Relaxed structures: P42/mnm RuO2(110) on P213 RhSi(110)

3 cells of RuO2(110) on 2 of RhSi(110), with [1-10] along [1-10]; the film is strained by +4.7% and +0.3% in the plane and −0.3% along its normal. The learned potential PET-MAD placed the film on the substrate, for up to three pairs of terminations. DFT then relaxed up to 6 Å on each side of the interface, with the rest of the substrate held and the rest of the film rigid, and the same atoms of each slab alone.

The interface (48 O, 32 Rh, 24 Ru and 32 Si atoms), relaxed in r2SCAN+rVV10:
136
Lattice="0 6.6151 0 -9.3552 0 0 0 0 38.4" pbc="T T F"
Si -6.548 6.529 6.698
Si -1.871 6.529 6.698
Rh -8.868 5.916 7.225
Rh -4.191 5.916 7.225
Si -7.543 3.903 7.31
Si -2.866 3.903 7.31
Rh -5.25 3.37 7.912
Rh -0.572 3.37 7.912
Rh -7.508 1.649 8.095
Rh -2.83 1.649 8.095
Si -5.118 1.096 8.633
Si -0.441 1.096 8.633
Rh -6.586 5.67 8.917
Rh -1.908 5.67 8.917
Si -8.957 4.977 9.436
Si -4.28 4.977 9.436
Si -6.609 3.285 9.853
Si -1.932 3.285 9.853
Si -7.472 0.624 10.466
Si -2.795 0.624 10.466
Rh -8.886 2.641 10.474
Rh -4.209 2.641 10.474
Rh -5.139 6.609 11.123
Rh -0.461 6.609 11.123
Rh -7.48 4.952 11.496
Rh -2.802 4.952 11.496
Rh -6.564 2.294 12.101
Rh -1.886 2.294 12.101
Si -5.108 4.352 12.101
Si -0.43 4.352 12.101
Si -8.925 1.654 12.709
Si -4.247 1.654 12.709
Si -6.586 0 13.145
Si -1.908 0 13.145
Si -7.447 3.916 13.754
Si -2.769 3.916 13.754
Rh -8.902 5.975 13.754
Rh -4.225 5.975 13.754
Rh -5.138 3.322 14.404
Rh -0.448 3.301 14.406
Rh -7.467 1.653 14.736
Rh -2.811 1.651 14.746
Rh -1.909 5.584 15.343
Si -5.132 1.041 15.401
Si -0.437 1.034 15.381
Rh -6.562 5.609 15.44
Si -8.973 4.986 16.032
Si -4.26 4.981 16.018
Si -1.894 3.249 16.435
Si -6.62 3.324 16.447
Rh -8.831 2.54 17.043
Rh -4.23 2.582 17.047
Si -2.807 0.534 17.09
Si -7.471 0.554 17.154
Rh -0.544 0.009 17.608
Rh -5.192 0.001 17.717
Rh -2.823 4.858 17.939
Rh -7.722 4.946 18.031
Rh -1.843 2.296 18.602
Si -5.116 4.477 18.628
Rh -6.528 2.642 18.698
Si -0.575 4.706 19.092
Si -8.9 2.193 19.403
Si -4.123 2.222 19.43
O -4.867 0.725 19.815
O -8.192 0.736 19.908
O -1.846 0.621 20.047
O -0.317 5.126 20.783
O -3.521 2.417 21.04
O -0.251 2.477 21.026
Ru -7.997 3.836 20.988
Ru -5.1 3.842 21.002
Ru -1.938 3.778 20.988
O -3.447 5.027 21.042
O -6.563 5.227 20.999
Ru -3.393 0.287 21.237
Ru -6.544 0.528 21.212
O -6.544 2.474 21.249
Ru -0.33 0.453 21.273
O -1.874 0.34 22.433
O -8.086 0.419 22.395
O -4.982 0.384 22.383
O -4.967 3.842 23.036
O -1.851 3.803 22.978
O -8.111 3.861 22.977
O -0.301 1.789 24.246
Ru -6.54 3.823 24.234
Ru -3.417 3.804 24.232
Ru -0.302 3.8 24.214
Ru -8.087 0.492 24.294
Ru -4.98 0.497 24.294
Ru -1.865 0.485 24.31
O -6.532 1.798 24.259
O -3.422 1.788 24.257
O -6.536 5.813 24.299
O -3.423 5.805 24.297
O -0.294 5.808 24.289
O -8.098 3.794 25.485
O -4.98 3.794 25.485
O -1.861 3.794 25.485
O -8.098 0.485 26.191
O -4.98 0.485 26.191
O -1.862 0.485 26.191
Ru -6.539 0.487 27.404
Ru -3.421 0.487 27.404
Ru -0.302 0.487 27.404
O -6.539 2.515 27.416
O -3.42 2.515 27.416
O -0.302 2.515 27.416
Ru -8.098 3.796 27.432
Ru -4.98 3.796 27.432
Ru -1.861 3.796 27.432
O -6.539 5.074 27.417
O -3.421 5.074 27.417
O -0.302 5.074 27.417
O -8.099 0.487 28.618
O -4.981 0.487 28.618
O -1.863 0.487 28.618
O -8.098 3.794 29.369
O -4.98 3.794 29.369
O -1.861 3.794 29.369
Ru -8.1 0.491 30.474
Ru -4.982 0.491 30.474
Ru -1.863 0.491 30.474
O -6.54 1.743 30.635
O -3.422 1.743 30.635
O -0.304 1.743 30.635
O -6.542 5.852 30.634
O -3.424 5.852 30.634
O -0.305 5.852 30.634
Ru -6.544 3.797 30.655
Ru -3.425 3.797 30.655
Ru -0.307 3.797 30.655
O -8.105 3.797 31.722
O -4.987 3.797 31.722
O -1.868 3.797 31.722

The strained slab of P42/mnm RuO2(110) alone (48 O and 24 Ru atoms), relaxed in r2SCAN+rVV10:
72
Lattice="0 6.6151 0 -9.3552 0 0 0 0 25.6" pbc="T T F"
O -8.133 0.439 6.935
O -5.014 0.439 6.935
O -1.896 0.439 6.935
Ru -6.574 0.44 7.994
Ru -3.455 0.44 7.994
Ru -0.337 0.44 7.994
O -6.573 2.493 8.04
O -3.454 2.493 8.04
O -0.336 2.493 8.04
O -6.572 5.002 8.04
O -3.454 5.002 8.04
O -0.336 5.002 8.04
Ru -8.132 3.747 8.188
Ru -5.013 3.747 8.188
Ru -1.895 3.747 8.188
O -8.133 0.439 9.308
O -5.014 0.439 9.308
O -1.896 0.439 9.308
O -8.132 3.746 10.034
O -5.013 3.746 10.034
O -1.895 3.746 10.034
Ru -8.132 0.439 11.211
Ru -5.014 0.439 11.211
Ru -1.895 0.439 11.211
O -6.573 1.727 11.224
O -3.454 1.727 11.224
O -0.336 1.727 11.224
Ru -6.572 3.746 11.241
Ru -3.454 3.746 11.241
Ru -0.336 3.746 11.241
O -6.573 5.766 11.224
O -3.454 5.766 11.224
O -0.336 5.766 11.224
O -8.131 3.746 12.447
O -5.013 3.746 12.447
O -1.895 3.746 12.447
O -8.132 0.438 13.153
O -5.013 0.438 13.153
O -1.895 0.438 13.153
Ru -6.572 0.44 14.366
Ru -3.454 0.44 14.366
Ru -0.336 0.44 14.366
O -6.572 2.467 14.377
O -3.453 2.467 14.377
O -0.335 2.467 14.377
Ru -8.131 3.749 14.393
Ru -5.013 3.749 14.393
Ru -1.895 3.749 14.393
O -6.572 5.027 14.378
O -3.454 5.027 14.378
O -0.336 5.027 14.378
O -8.132 0.439 15.579
O -5.014 0.439 15.579
O -1.896 0.439 15.579
O -8.131 3.747 16.331
O -5.013 3.747 16.331
O -1.894 3.747 16.331
Ru -8.133 0.443 17.436
Ru -5.015 0.443 17.436
Ru -1.896 0.443 17.436
O -6.574 1.696 17.597
O -3.455 1.696 17.597
O -0.337 1.696 17.597
Ru -6.577 3.749 17.617
Ru -3.459 3.749 17.617
Ru -0.34 3.749 17.617
O -6.575 5.805 17.596
O -3.457 5.805 17.596
O -0.338 5.805 17.596
O -8.138 3.75 18.684
O -5.02 3.75 18.684
O -1.901 3.75 18.684
